Relaxed surfaces of Fe2GaBO5 (Pbam)

Miller indices refer to the conventional cell with roughly a = 9.7 Å, b = 12.4 Å, c = 3.1 Å. A slab's termination, or an adsorbate's site, needn't be the most stable one. Unless it was free, the lattice is the bulk crystal's, which may come from another functional.

A (001) slab with H2O added as an adsorbate (B12Fe24Ga12H2O61, net moment 48 μB), relaxed in r2SCAN+U with the first 29 atoms held:
111
Lattice="9.6028 0 0 0 12.2752 0 0 0 23.1711" pbc="T T F"
Fe 9.599 0 5.917
O 0.888 1.717 5.902
O 8.162 4.844 5.918
O 1.433 7.432 5.92
O 8.706 10.558 5.904
Fe 9.318 3.242 6.004
Fe 0.277 9.034 6.008
Fe 9.599 6.138 6.243
O 1.077 4.516 6.988
O 8.518 7.759 6.988
B 2.445 4.458 7.146
B 7.15 7.816 7.146
O 7.951 0.374 7.225
O 5.873 1.586 7.177
O 3.072 3.225 7.18
O 6.522 9.049 7.18
O 3.723 10.691 7.175
O 1.646 11.904 7.223
B 7.225 1.571 7.305
O 3.179 5.605 7.348
O 6.417 6.668 7.347
B 2.371 10.706 7.304
Ga 2.097 1.598 7.37
Ga 7.498 10.676 7.371
Fe 4.798 0.001 7.464
O 7.929 2.735 7.493
Ga 7.236 4.93 7.499
Ga 2.361 7.343 7.5
O 1.667 9.543 7.495
Fe 4.703 2.811 8.565
Fe 4.892 9.465 8.564
O 3.504 1.094 8.692
O 5.88 4.404 8.75
Fe 4.799 6.138 8.699
O 3.716 7.869 8.746
O 6.091 11.182 8.691
Fe 9.597 0.001 8.877
O 0.968 1.786 8.906
Fe 9.487 3.436 8.927
Fe 0.113 8.844 8.936
O 8.627 10.49 8.906
O 8.38 5.097 9.005
O 1.218 7.179 9.009
O 3.192 3.288 10.196
O 6.404 8.985 10.194
O 3.648 10.603 10.244
Fe 4.8 0.002 10.309
O 8.045 0.468 10.315
Ga 2.287 1.472 10.297
O 5.948 1.678 10.25
B 7.318 1.651 10.342
B 2.517 4.488 10.328
B 7.082 7.786 10.32
B 2.279 10.626 10.343
Ga 7.309 10.799 10.3
O 1.549 11.807 10.313
O 1.149 4.459 10.424
Ga 7.094 4.667 10.373
O 3.246 5.669 10.363
Fe 9.599 6.138 10.386
O 6.353 6.604 10.353
Ga 2.502 7.605 10.373
O 8.449 7.815 10.414
O 7.993 2.851 10.464
O 1.607 9.424 10.474
O 3.581 1.052 11.66
Fe 4.69 2.722 11.723
Fe 4.901 9.565 11.721
O 6.014 11.226 11.661
O 5.794 4.357 11.79
Fe 4.807 6.138 11.79
O 3.817 7.918 11.765
O 1.079 1.73 11.925
O 8.512 10.533 11.918
O 8.333 5.056 11.96
O 1.272 7.216 11.985
Fe 9.591 12.27 11.976
Fe 9.519 3.339 12.068
Fe 0.084 8.935 12.094
Ga 2.44 1.202 13.165
O 3.14 3.411 13.169
O 6.446 8.902 13.171
Ga 7.145 11.028 13.174
O 7.973 0.494 13.33
Ga 6.97 4.579 13.307
Fe 9.569 6.14 13.318
Ga 2.677 7.731 13.292
O 1.608 11.748 13.329
B 2.422 4.562 13.372
O 6.415 6.54 13.412
B 7.15 7.734 13.352
B 7.249 1.648 13.511
O 7.88 2.876 13.458
O 1.072 4.534 13.522
O 3.139 5.763 13.456
O 8.498 7.754 13.489
O 1.711 9.365 13.488
B 2.338 10.597 13.528
O 5.883 1.608 13.694
O 3.704 10.659 13.691
Fe 4.793 0 14.438
Fe 4.537 2.908 14.636
O 3.364 1.311 14.748
Fe 4.789 6.144 14.731
Fe 5.054 9.383 14.672
O 5.727 4.436 14.807
O 3.887 7.854 14.766
O 6.22 10.975 14.767
H 8.884 4.142 15.089
O 8.393 4.979 15.11
H 7.558 4.794 15.584

A (001) slab with H2O added as an adsorbate (B12Fe24Ga12H2O61, net moment 48 μB), relaxed in r2SCAN+U with the first 29 atoms held:
111
Lattice="9.6028 0 0 0 12.2752 0 0 0 23.1711" pbc="T T F"
Fe 9.599 0 5.917
O 0.888 1.717 5.902
O 8.162 4.844 5.918
O 1.433 7.432 5.92
O 8.706 10.558 5.904
Fe 9.318 3.242 6.004
Fe 0.277 9.034 6.008
Fe 9.599 6.138 6.243
O 1.077 4.516 6.988
O 8.518 7.759 6.988
B 2.445 4.458 7.146
B 7.15 7.816 7.146
O 7.951 0.374 7.225
O 5.873 1.586 7.177
O 3.072 3.225 7.18
O 6.522 9.049 7.18
O 3.723 10.691 7.175
O 1.646 11.904 7.223
B 7.225 1.571 7.305
O 3.179 5.605 7.348
O 6.417 6.668 7.347
B 2.371 10.706 7.304
Ga 2.097 1.598 7.37
Ga 7.498 10.676 7.371
Fe 4.798 0.001 7.464
O 7.929 2.735 7.493
Ga 7.236 4.93 7.499
Ga 2.361 7.343 7.5
O 1.667 9.543 7.495
Fe 4.7 2.811 8.573
Fe 4.892 9.466 8.564
O 3.502 1.093 8.691
O 5.881 4.404 8.746
Fe 4.797 6.135 8.701
O 3.717 7.87 8.746
O 6.091 11.18 8.69
Fe 9.597 0 8.874
O 0.965 1.786 8.904
Fe 9.479 3.428 8.943
Fe 0.115 8.849 8.938
O 8.626 10.49 8.907
O 8.377 5.091 9.013
O 1.218 7.182 9.009
O 3.183 3.288 10.188
O 6.41 8.985 10.198
O 3.646 10.602 10.244
Fe 4.793 0.003 10.305
O 8.04 0.469 10.309
Ga 2.283 1.481 10.293
O 5.942 1.677 10.251
B 7.31 1.651 10.346
B 2.512 4.487 10.332
B 7.086 7.785 10.326
B 2.276 10.629 10.343
Ga 7.306 10.801 10.297
O 1.546 11.809 10.31
O 1.142 4.461 10.45
Ga 7.085 4.662 10.374
O 3.24 5.67 10.356
Fe 9.6 6.137 10.366
O 6.357 6.604 10.358
Ga 2.508 7.611 10.37
O 8.455 7.813 10.424
O 7.987 2.85 10.481
O 1.605 9.426 10.477
O 3.565 1.039 11.656
Fe 4.911 9.567 11.725
O 6.011 11.229 11.656
Fe 4.688 2.703 11.763
O 5.774 4.356 11.763
Fe 4.8 6.14 11.795
O 3.824 7.929 11.759
O 1.063 1.736 11.922
O 8.509 10.546 11.927
Fe 9.573 0.011 11.965
O 8.316 5.046 12
O 1.287 7.229 11.986
Fe 9.497 3.332 12.121
Fe 0.087 8.949 12.104
Ga 2.421 1.184 13.149
O 3.135 3.413 13.124
Fe 0.004 6.136 13.221
O 6.473 8.893 13.189
Ga 7.143 11.065 13.17
O 7.932 0.545 13.313
Ga 6.888 4.548 13.309
B 2.448 4.573 13.349
Ga 2.698 7.741 13.295
O 1.586 11.738 13.317
O 3.17 5.772 13.414
O 6.432 6.53 13.43
B 7.168 7.72 13.366
B 7.206 1.698 13.514
O 7.862 2.918 13.499
O 8.521 7.722 13.496
O 1.715 9.362 13.492
B 2.332 10.6 13.524
O 1.098 4.556 13.584
O 5.831 1.673 13.656
O 3.698 10.676 13.685
Fe 4.79 0.043 14.411
Fe 5.058 9.403 14.659
O 6.208 11.008 14.75
O 3.303 1.287 14.756
Fe 4.436 2.973 14.753
O 5.705 4.446 14.781
Fe 4.802 6.153 14.77
O 3.898 7.865 14.765
H 1.932 3.958 15.623
H 2.462 2.584 16.016
O 2.646 3.536 16.124

A (001) slab with H2O added as an adsorbate (B12Fe24Ga12H2O61, net moment 48 μB), relaxed in r2SCAN+U with the first 29 atoms held:
111
Lattice="9.6028 0 0 0 12.2752 0 0 0 23.1711" pbc="T T F"
Fe 9.599 0 5.917
O 0.888 1.717 5.902
O 8.162 4.844 5.918
O 1.433 7.432 5.92
O 8.706 10.558 5.904
Fe 9.318 3.242 6.004
Fe 0.277 9.034 6.008
Fe 9.599 6.138 6.243
O 1.077 4.516 6.988
O 8.518 7.759 6.988
B 2.445 4.458 7.146
B 7.15 7.816 7.146
O 7.951 0.374 7.225
O 5.873 1.586 7.177
O 3.072 3.225 7.18
O 6.522 9.049 7.18
O 3.723 10.691 7.175
O 1.646 11.904 7.223
B 7.225 1.571 7.305
O 3.179 5.605 7.348
O 6.417 6.668 7.347
B 2.371 10.706 7.304
Ga 2.097 1.598 7.37
Ga 7.498 10.676 7.371
Fe 4.798 0.001 7.464
O 7.929 2.735 7.493
Ga 7.236 4.93 7.499
Ga 2.361 7.343 7.5
O 1.667 9.543 7.495
Fe 4.702 2.806 8.571
Fe 4.898 9.474 8.58
O 3.504 1.093 8.692
O 5.879 4.404 8.747
Fe 4.799 6.135 8.69
O 3.722 7.871 8.742
O 6.092 11.183 8.702
O 0.966 1.782 8.907
Fe 9.477 3.422 8.939
Fe 0.112 8.853 8.918
O 8.624 10.49 8.901
Fe 9.594 12.272 8.867
O 8.376 5.092 9.008
O 1.221 7.189 9.006
O 3.187 3.285 10.198
O 6.406 8.983 10.214
O 8.04 0.489 10.295
Ga 2.297 1.464 10.285
O 5.937 1.686 10.257
B 7.307 1.664 10.344
B 2.513 4.485 10.327
Fe 0.004 6.133 10.344
B 7.081 7.786 10.334
B 2.299 10.635 10.336
O 3.668 10.611 10.252
Ga 7.31 10.798 10.328
O 1.56 11.809 10.31
O 1.143 4.459 10.423
Ga 7.082 4.672 10.373
O 3.242 5.668 10.356
O 6.353 6.603 10.36
Ga 2.526 7.616 10.357
O 8.453 7.807 10.429
Fe 4.832 12.267 10.355
O 7.978 2.865 10.482
O 1.63 9.429 10.454
O 3.555 1.037 11.676
Fe 4.681 2.708 11.75
O 6.066 11.222 11.73
O 5.766 4.37 11.773
Fe 4.794 6.144 11.78
O 3.836 7.932 11.763
Fe 4.923 9.598 11.775
O 8.548 10.543 11.842
Fe 9.547 0.03 11.913
O 1.054 1.732 11.921
O 8.306 5.064 11.986
O 1.29 7.233 11.96
Fe 0.097 8.943 11.999
Fe 9.498 3.345 12.107
Ga 2.385 1.203 13.163
O 3.119 3.424 13.16
Fe 9.597 6.158 13.2
O 7.961 0.542 13.326
Ga 6.898 4.547 13.306
Ga 2.691 7.735 13.283
O 6.514 8.902 13.252
Ga 7.272 10.989 13.307
B 2.418 4.583 13.358
O 3.146 5.78 13.442
B 7.209 7.736 13.429
O 1.537 11.724 13.381
B 7.232 1.692 13.492
O 7.872 2.924 13.493
O 1.067 4.571 13.496
O 6.501 6.535 13.491
O 1.685 9.349 13.492
B 2.315 10.583 13.486
O 3.681 10.65 13.545
O 5.85 1.675 13.59
O 8.573 7.776 13.575
Fe 4.773 0.038 14.292
H 0.015 10.891 14.402
H 8.994 9.466 14.469
O 8.796 10.411 14.619
O 3.329 1.306 14.724
Fe 4.491 2.909 14.656
Fe 4.802 6.164 14.737
Fe 5.021 9.425 14.683
O 5.669 4.434 14.759
O 3.888 7.872 14.757
O 6.107 11.023 14.768

A (001) slab with H2O added as an adsorbate (B12Fe24Ga12H2O61, net moment 48 μB), relaxed in r2SCAN+U with the first 29 atoms held:
111
Lattice="9.6028 0 0 0 12.2752 0 0 0 23.1711" pbc="T T F"
Fe 9.599 0 5.917
O 0.888 1.717 5.902
O 8.162 4.844 5.918
O 1.433 7.432 5.92
O 8.706 10.558 5.904
Fe 9.318 3.242 6.004
Fe 0.277 9.034 6.008
Fe 9.599 6.138 6.243
O 1.077 4.516 6.988
O 8.518 7.759 6.988
B 2.445 4.458 7.146
B 7.15 7.816 7.146
O 7.951 0.374 7.225
O 5.873 1.586 7.177
O 3.072 3.225 7.18
O 6.522 9.049 7.18
O 3.723 10.691 7.175
O 1.646 11.904 7.223
B 7.225 1.571 7.305
O 3.179 5.605 7.348
O 6.417 6.668 7.347
B 2.371 10.706 7.304
Ga 2.097 1.598 7.37
Ga 7.498 10.676 7.371
Fe 4.798 0.001 7.464
O 7.929 2.735 7.493
Ga 7.236 4.93 7.499
Ga 2.361 7.343 7.5
O 1.667 9.543 7.495
Fe 4.707 2.813 8.563
Fe 4.889 9.465 8.558
O 3.508 1.096 8.695
Fe 4.803 6.14 8.701
O 3.717 7.869 8.748
O 6.088 11.182 8.692
O 5.882 4.406 8.767
Fe 9.593 0.005 8.875
O 0.971 1.788 8.906
Fe 9.492 3.444 8.916
Fe 0.11 8.844 8.931
O 8.624 10.493 8.908
O 8.382 5.101 8.995
O 1.221 7.181 9.008
O 3.211 3.286 10.207
O 6.394 8.981 10.192
O 3.642 10.608 10.237
Fe 4.798 0.007 10.306
O 8.037 0.467 10.314
Ga 2.293 1.472 10.292
O 5.946 1.686 10.272
B 7.318 1.656 10.346
B 2.531 4.486 10.321
B 7.078 7.785 10.316
B 2.272 10.627 10.34
Ga 7.298 10.792 10.299
O 1.545 11.811 10.313
O 7.999 2.851 10.449
O 1.166 4.453 10.393
Ga 7.109 4.67 10.382
O 3.26 5.666 10.37
Fe 0.008 6.14 10.391
O 6.351 6.601 10.365
Ga 2.501 7.604 10.373
O 8.445 7.82 10.392
O 1.604 9.425 10.475
O 3.591 1.062 11.669
Fe 4.699 2.754 11.725
Fe 4.882 9.561 11.703
O 5.995 11.221 11.66
Fe 4.814 6.125 11.801
O 3.807 7.913 11.773
O 1.079 1.72 11.918
O 5.845 4.363 11.88
O 8.389 5.079 11.888
O 8.487 10.518 11.917
Fe 9.542 3.347 12.048
O 1.257 7.205 11.984
Fe 9.554 12.269 11.958
Fe 0.051 8.908 12.076
Ga 2.414 1.137 13.141
O 3.203 3.428 13.185
O 6.39 8.884 13.176
Ga 7.121 11.011 13.174
O 7.938 0.471 13.321
Ga 7.146 4.645 13.319
Ga 2.636 7.729 13.275
O 1.561 11.719 13.307
O 7.856 2.847 13.392
B 2.465 4.573 13.361
Fe 9.555 6.125 13.429
O 6.356 6.525 13.444
B 7.105 7.723 13.355
O 8.449 7.747 13.446
B 7.235 1.632 13.541
O 1.122 4.536 13.471
O 3.18 5.777 13.457
O 1.668 9.35 13.488
B 2.296 10.577 13.519
O 3.664 10.653 13.682
O 5.892 1.596 13.868
Fe 4.767 12.24 14.459
O 3.288 1.244 14.747
Fe 4.447 2.815 14.664
Fe 4.751 6.26 14.742
Fe 5.011 9.383 14.672
O 8.219 5.118 14.832
O 3.789 7.903 14.801
O 6.199 10.95 14.772
H 8.724 4.327 15.062
O 5.542 4.437 15.057
H 6.288 4.425 15.673

A (001) slab with H2O added as an adsorbate (B12Fe24Ga12H2O61, net moment 48 μB), relaxed in r2SCAN+U with the first 29 atoms held:
111
Lattice="9.6028 0 0 0 12.2752 0 0 0 23.1711" pbc="T T F"
Fe 9.599 0 5.917
O 0.888 1.717 5.902
O 8.162 4.844 5.918
O 1.433 7.432 5.92
O 8.706 10.558 5.904
Fe 9.318 3.242 6.004
Fe 0.277 9.034 6.008
Fe 9.599 6.138 6.243
O 1.077 4.516 6.988
O 8.518 7.759 6.988
B 2.445 4.458 7.146
B 7.15 7.816 7.146
O 7.951 0.374 7.225
O 5.873 1.586 7.177
O 3.072 3.225 7.18
O 6.522 9.049 7.18
O 3.723 10.691 7.175
O 1.646 11.904 7.223
B 7.225 1.571 7.305
O 3.179 5.605 7.348
O 6.417 6.668 7.347
B 2.371 10.706 7.304
Ga 2.097 1.598 7.37
Ga 7.498 10.676 7.371
Fe 4.798 0.001 7.464
O 7.929 2.735 7.493
Ga 7.236 4.93 7.499
Ga 2.361 7.343 7.5
O 1.667 9.543 7.495
Fe 4.706 2.81 8.571
Fe 4.888 9.464 8.56
O 3.507 1.095 8.696
Fe 4.8 6.139 8.705
O 3.716 7.868 8.747
O 6.088 11.181 8.692
O 5.881 4.404 8.765
Fe 9.593 0.005 8.878
O 0.972 1.787 8.908
Fe 9.493 3.443 8.916
Fe 0.108 8.842 8.931
O 8.624 10.492 8.908
O 8.383 5.101 8.993
O 1.221 7.181 9.007
O 3.216 3.283 10.216
O 6.393 8.978 10.193
O 3.639 10.606 10.235
Fe 4.796 0.006 10.311
O 8.036 0.466 10.315
Ga 2.294 1.471 10.296
O 5.944 1.685 10.273
B 7.316 1.655 10.345
B 2.534 4.483 10.323
B 7.077 7.781 10.316
B 2.27 10.625 10.34
Ga 7.297 10.789 10.298
O 1.544 11.81 10.315
O 7.997 2.851 10.446
O 1.168 4.45 10.391
Ga 7.103 4.666 10.373
O 3.26 5.665 10.369
Fe 0.008 6.138 10.391
O 6.349 6.597 10.367
Ga 2.497 7.604 10.374
O 8.444 7.817 10.392
O 1.6 9.424 10.476
O 3.586 1.056 11.675
Fe 4.878 9.557 11.706
O 5.993 11.216 11.658
Fe 4.705 2.74 11.756
Fe 4.808 6.122 11.812
O 3.801 7.912 11.771
O 1.077 1.719 11.92
O 5.846 4.359 11.877
O 8.396 5.081 11.878
O 8.485 10.516 11.921
Fe 9.548 3.346 12.042
O 1.253 7.201 11.984
Fe 9.55 12.269 11.963
Fe 0.045 8.902 12.082
Ga 2.411 1.139 13.148
O 3.205 3.426 13.204
O 6.384 8.875 13.181
Ga 7.117 11.009 13.172
O 7.922 0.477 13.316
Ga 7.155 4.65 13.288
Ga 2.634 7.727 13.276
O 1.554 11.72 13.31
O 7.852 2.85 13.383
B 2.466 4.572 13.369
Fe 9.553 6.119 13.437
O 6.343 6.513 13.445
B 7.094 7.712 13.358
O 8.44 7.732 13.448
B 7.219 1.641 13.521
O 1.12 4.534 13.474
O 3.178 5.777 13.463
O 1.664 9.35 13.487
B 2.291 10.576 13.516
O 3.66 10.654 13.673
O 5.868 1.619 13.823
Fe 4.766 12.247 14.438
Fe 4.434 2.821 14.716
Fe 5.004 9.388 14.673
O 3.285 1.24 14.754
O 8.186 5.096 14.832
Fe 4.74 6.254 14.778
O 3.788 7.906 14.799
O 6.194 10.956 14.767
H 8.695 4.304 15.044
O 5.483 4.446 15.163
H 6.308 4.448 15.668

A (001) slab with NH3 added as an adsorbate (B12Fe24Ga12H3NO60, net moment 48 μB), relaxed in r2SCAN+U with the first 29 atoms held:
112
Lattice="9.6028 0 0 0 12.2752 0 0 0 23.1711" pbc="T T F"
Fe 9.599 0 5.917
O 0.888 1.717 5.902
O 8.162 4.844 5.918
O 1.433 7.432 5.92
O 8.706 10.558 5.904
Fe 9.318 3.242 6.004
Fe 0.277 9.034 6.008
Fe 9.599 6.138 6.243
O 1.077 4.516 6.988
O 8.518 7.759 6.988
B 2.445 4.458 7.146
B 7.15 7.816 7.146
O 7.951 0.374 7.225
O 5.873 1.586 7.177
O 3.072 3.225 7.18
O 6.522 9.049 7.18
O 3.723 10.691 7.175
O 1.646 11.904 7.223
B 7.225 1.571 7.305
O 3.179 5.605 7.348
O 6.417 6.668 7.347
B 2.371 10.706 7.304
Ga 2.097 1.598 7.37
Ga 7.498 10.676 7.371
Fe 4.798 0.001 7.464
O 7.929 2.735 7.493
Ga 7.236 4.93 7.499
Ga 2.361 7.343 7.5
O 1.667 9.543 7.495
Fe 4.702 2.81 8.565
Fe 4.895 9.467 8.578
O 3.505 1.095 8.692
O 5.879 4.405 8.747
Fe 4.799 6.14 8.698
O 3.716 7.871 8.745
O 6.093 11.183 8.691
Fe 9.599 0 8.875
O 0.969 1.785 8.907
Fe 9.481 3.426 8.936
Fe 0.118 8.851 8.943
O 8.629 10.49 8.906
O 8.378 5.092 9.008
O 1.221 7.187 9.012
O 5.949 1.674 10.244
O 3.184 3.291 10.197
O 6.411 8.988 10.198
O 8.05 0.468 10.31
Ga 2.29 1.472 10.296
B 7.319 1.647 10.343
B 2.51 4.492 10.325
B 7.084 7.79 10.333
B 2.288 10.627 10.346
O 3.655 10.599 10.252
Ga 7.311 10.795 10.298
O 1.556 11.808 10.309
Fe 4.804 12.271 10.309
O 1.141 4.464 10.423
Ga 7.087 4.665 10.37
O 3.239 5.672 10.355
Fe 9.6 6.14 10.357
O 6.356 6.606 10.358
Ga 2.514 7.617 10.373
O 8.454 7.815 10.442
O 7.99 2.85 10.476
O 1.611 9.427 10.479
O 3.585 1.048 11.656
Fe 4.685 2.71 11.721
O 6.032 11.238 11.661
O 5.77 4.351 11.762
Fe 4.795 6.138 11.787
O 3.826 7.921 11.764
Fe 4.907 9.579 11.788
O 1.086 1.73 11.926
O 8.531 10.541 11.924
O 8.307 5.045 11.983
O 1.287 7.232 11.994
Fe 0.02 12.266 11.969
Fe 9.506 3.324 12.101
Fe 0.097 8.945 12.117
Ga 2.452 1.217 13.17
O 3.122 3.378 13.189
Fe 9.599 6.137 13.2
O 6.468 8.871 13.155
Ga 7.174 11.079 13.162
O 8.009 0.537 13.317
Ga 6.9 4.537 13.296
Ga 2.706 7.738 13.306
O 1.667 11.736 13.316
B 2.426 4.552 13.364
O 3.16 5.742 13.424
O 6.44 6.509 13.434
B 7.162 7.71 13.359
B 7.263 1.675 13.524
O 7.881 2.915 13.496
O 1.073 4.548 13.497
O 1.728 9.363 13.496
B 2.391 10.579 13.506
O 8.514 7.719 13.556
O 3.767 10.593 13.636
O 5.897 1.603 13.683
Fe 4.8 12.225 14.391
Fe 4.542 2.872 14.651
Fe 4.789 6.132 14.739
O 3.389 1.268 14.751
O 5.696 4.417 14.77
O 3.878 7.834 14.781
Fe 5.182 9.301 14.811
O 6.283 11.001 14.759
H 7.476 8.025 15.925
N 6.733 8.597 16.317
H 7.132 9.523 16.446
H 6.499 8.225 17.229

A (001) slab with NH3 added as an adsorbate (B12Fe24Ga12H3NO60, net moment 48 μB), relaxed in r2SCAN+U with the first 29 atoms held:
112
Lattice="9.6028 0 0 0 12.2752 0 0 0 23.1711" pbc="T T F"
Fe 9.599 0 5.917
O 0.888 1.717 5.902
O 8.162 4.844 5.918
O 1.433 7.432 5.92
O 8.706 10.558 5.904
Fe 9.318 3.242 6.004
Fe 0.277 9.034 6.008
Fe 9.599 6.138 6.243
O 1.077 4.516 6.988
O 8.518 7.759 6.988
B 2.445 4.458 7.146
B 7.15 7.816 7.146
O 7.951 0.374 7.225
O 5.873 1.586 7.177
O 3.072 3.225 7.18
O 6.522 9.049 7.18
O 3.723 10.691 7.175
O 1.646 11.904 7.223
B 7.225 1.571 7.305
O 3.179 5.605 7.348
O 6.417 6.668 7.347
B 2.371 10.706 7.304
Ga 2.097 1.598 7.37
Ga 7.498 10.676 7.371
Fe 4.798 0.001 7.464
O 7.929 2.735 7.493
Ga 7.236 4.93 7.499
Ga 2.361 7.343 7.5
O 1.667 9.543 7.495
Fe 4.7 2.811 8.563
Fe 4.894 9.464 8.562
O 3.504 1.094 8.692
O 5.879 4.403 8.745
Fe 4.798 6.137 8.71
O 3.717 7.871 8.746
O 6.092 11.181 8.692
Fe 9.598 0 8.875
O 0.966 1.784 8.905
Fe 9.48 3.426 8.938
Fe 0.118 8.849 8.941
O 8.628 10.49 8.906
O 8.376 5.092 9.009
O 1.221 7.185 9.011
O 5.946 1.673 10.249
O 3.181 3.291 10.188
O 6.413 8.983 10.191
O 3.65 10.602 10.247
Fe 4.798 0 10.311
O 8.044 0.466 10.314
Ga 2.283 1.473 10.296
B 7.314 1.649 10.345
B 2.511 4.494 10.327
B 7.084 7.781 10.329
B 2.281 10.627 10.344
Ga 7.311 10.801 10.298
O 1.55 11.808 10.312
O 1.142 4.466 10.423
Ga 7.085 4.664 10.371
O 3.243 5.672 10.366
Fe 9.599 6.138 10.357
O 6.352 6.602 10.362
Ga 2.512 7.61 10.376
O 8.453 7.81 10.433
O 7.989 2.848 10.473
O 1.607 9.426 10.475
O 3.575 1.048 11.661
Fe 4.668 2.72 11.711
Fe 4.922 9.555 11.71
O 6.018 11.225 11.662
O 5.774 4.344 11.758
Fe 4.798 6.136 11.838
O 3.823 7.928 11.765
O 1.08 1.737 11.922
O 8.515 10.538 11.923
Fe 9.597 0.002 11.97
O 8.309 5.039 11.986
O 1.29 7.235 11.989
Fe 9.515 3.336 12.107
Fe 0.094 8.948 12.11
Ga 2.435 1.211 13.17
O 3.14 3.417 13.159
Fe 9.601 6.138 13.198
O 6.467 8.867 13.167
Ga 7.157 11.062 13.171
O 7.989 0.518 13.331
Ga 6.895 4.528 13.295
Ga 2.699 7.733 13.309
O 1.599 11.758 13.33
B 2.454 4.592 13.362
O 3.194 5.776 13.447
O 6.429 6.506 13.412
B 7.161 7.696 13.352
B 7.261 1.668 13.538
O 7.886 2.901 13.488
O 1.099 4.576 13.501
O 8.511 7.711 13.53
O 1.714 9.375 13.484
B 2.332 10.61 13.534
O 5.898 1.606 13.722
O 3.696 10.683 13.714
Fe 4.798 0.007 14.448
Fe 4.528 2.911 14.63
Fe 5.049 9.382 14.623
O 3.362 1.312 14.749
O 5.72 4.409 14.776
O 3.86 7.885 14.785
O 6.23 10.968 14.754
Fe 4.883 6.204 14.901
H 7.041 7.344 16.292
N 6.252 6.784 16.603
H 6.631 5.89 16.9
H 5.864 7.239 17.421

A (001) slab with NH3 added as an adsorbate (B12Fe24Ga12H3NO60, net moment 48 μB), relaxed in r2SCAN+U with the first 29 atoms held:
112
Lattice="9.6028 0 0 0 12.2752 0 0 0 23.1711" pbc="T T F"
Fe 9.599 0 5.917
O 0.888 1.717 5.902
O 8.162 4.844 5.918
O 1.433 7.432 5.92
O 8.706 10.558 5.904
Fe 9.318 3.242 6.004
Fe 0.277 9.034 6.008
Fe 9.599 6.138 6.243
O 1.077 4.516 6.988
O 8.518 7.759 6.988
B 2.445 4.458 7.146
B 7.15 7.816 7.146
O 7.951 0.374 7.225
O 5.873 1.586 7.177
O 3.072 3.225 7.18
O 6.522 9.049 7.18
O 3.723 10.691 7.175
O 1.646 11.904 7.223
B 7.225 1.571 7.305
O 3.179 5.605 7.348
O 6.417 6.668 7.347
B 2.371 10.706 7.304
Ga 2.097 1.598 7.37
Ga 7.498 10.676 7.371
Fe 4.798 0.001 7.464
O 7.929 2.735 7.493
Ga 7.236 4.93 7.499
Ga 2.361 7.343 7.5
O 1.667 9.543 7.495
Fe 4.703 2.813 8.568
Fe 4.895 9.467 8.561
O 3.505 1.096 8.693
Fe 4.803 6.134 8.706
O 3.721 7.87 8.744
O 6.091 11.181 8.69
O 5.879 4.403 8.758
Fe 9.597 0.002 8.878
O 0.968 1.786 8.906
Fe 9.474 3.423 8.934
Fe 0.119 8.856 8.936
O 8.627 10.492 8.905
O 8.367 5.083 9.011
O 1.224 7.189 9.006
O 3.191 3.293 10.2
O 6.41 8.983 10.191
O 3.651 10.607 10.242
Fe 4.796 0.008 10.316
O 8.037 0.464 10.312
Ga 2.288 1.478 10.296
B 7.311 1.647 10.345
O 5.942 1.68 10.258
B 2.518 4.493 10.328
Fe 9.596 6.133 10.319
B 7.084 7.783 10.322
B 2.283 10.633 10.34
Ga 7.305 10.801 10.298
O 1.552 11.812 10.311
O 1.149 4.467 10.42
Ga 7.085 4.659 10.407
O 3.25 5.673 10.367
O 6.354 6.604 10.363
Ga 2.521 7.611 10.366
O 8.454 7.81 10.414
O 7.99 2.843 10.465
O 1.614 9.43 10.471
O 3.579 1.063 11.664
Fe 4.692 2.74 11.74
Fe 4.906 9.562 11.712
O 6.008 11.223 11.661
O 5.808 4.357 11.84
Fe 4.818 6.121 11.815
O 3.832 7.916 11.768
O 1.068 1.726 11.918
O 8.505 10.528 11.912
O 8.315 5.038 11.962
O 1.299 7.245 11.962
Fe 9.576 12.269 11.975
Fe 9.485 3.314 12.082
Fe 0.09 8.955 12.086
Fe 0.001 6.16 13.107
Ga 2.425 1.197 13.158
O 3.105 3.405 13.169
O 6.467 8.908 13.175
Ga 7.134 11.011 13.178
O 7.956 0.47 13.33
Ga 2.693 7.741 13.292
O 1.597 11.738 13.317
O 7.857 2.845 13.448
B 2.405 4.564 13.368
Ga 7.003 4.584 13.426
O 3.121 5.766 13.446
O 6.403 6.551 13.447
B 7.153 7.729 13.365
B 7.228 1.625 13.518
O 1.052 4.552 13.521
O 8.507 7.728 13.496
O 1.702 9.359 13.493
B 2.328 10.592 13.525
O 5.866 1.58 13.725
O 3.694 10.649 13.692
Fe 4.776 12.259 14.447
Fe 4.493 2.88 14.64
O 3.331 1.285 14.75
Fe 4.757 6.129 14.745
Fe 5.05 9.374 14.669
O 5.628 4.415 14.805
O 3.877 7.853 14.778
O 6.209 10.961 14.776
H 9.2 4.467 15.087
N 8.301 4.943 15.144
H 8.435 5.885 15.497
H 7.696 4.448 15.794
